Relaxed point defects in TaCuS3 (Pnma)

Each is one defect in a periodic cell, named by the atoms that it adds and removes. Nearby atoms may have rearranged, and its site needn't be the most stable one. Unless it was free, the lattice is the bulk crystal's, which may come from another functional.

P in place of one S atom (Cu12PS35Ta12, charge +1), relaxed in r2SCAN:
60
Lattice="9.555 0 0 0 10.5274 0 0 0 11.8744" pbc="T T T"
S 2.688 2.636 1.164
S 8.797 6.146 1.162
S 2.661 6.168 1.164
S 2.663 9.638 1.162
S 8.795 9.661 1.165
P 8.771 2.64 1.311
Ta 1.033 0.893 1.532
Ta 1.021 4.336 1.53
Ta 1.033 7.88 1.541
S 5.558 0.858 2.11
S 5.554 4.402 2.12
S 5.578 7.891 2.109
Cu 6.917 2.635 2.52
Cu 6.972 6.143 2.534
Cu 6.971 9.646 2.532
Cu 2.241 2.633 3.409
Cu 2.188 6.142 3.387
Cu 2.188 9.645 3.387
S 0.825 0.896 3.819
S 0.819 4.366 3.82
S 0.793 7.893 3.825
Ta 5.79 0.855 4.379
Ta 5.799 4.392 4.389
Ta 5.804 7.888 4.378
S 7.416 2.627 4.743
S 4.02 2.628 4.789
S 3.996 6.135 4.775
S 7.426 6.142 4.768
S 7.423 9.645 4.765
S 3.995 9.65 4.775
S 2.118 0.876 7.106
S 5.541 0.867 7.119
S 2.118 4.385 7.104
S 5.54 4.385 7.117
S 2.116 7.896 7.11
S 5.542 7.889 7.107
Ta 3.744 2.641 7.495
Ta 3.739 6.157 7.496
Ta 3.741 9.658 7.499
S 8.703 2.636 8.001
S 8.75 6.14 8.049
S 8.747 9.658 8.05
Cu 7.356 0.876 8.486
Cu 7.351 4.391 8.485
Cu 7.366 7.895 8.479
Cu 2.588 0.88 9.332
Cu 2.589 4.383 9.33
Cu 2.586 7.895 9.338
S 3.973 2.635 9.767
S 3.967 6.141 9.769
S 3.968 9.654 9.77
Ta 8.606 2.652 10.279
Ta 8.524 6.172 10.326
Ta 8.524 9.654 10.327
S 0.772 0.886 10.688
S 6.945 0.906 10.73
S 0.778 4.377 10.689
S 6.944 4.361 10.731
S 0.763 7.892 10.692
S 6.891 7.897 10.708
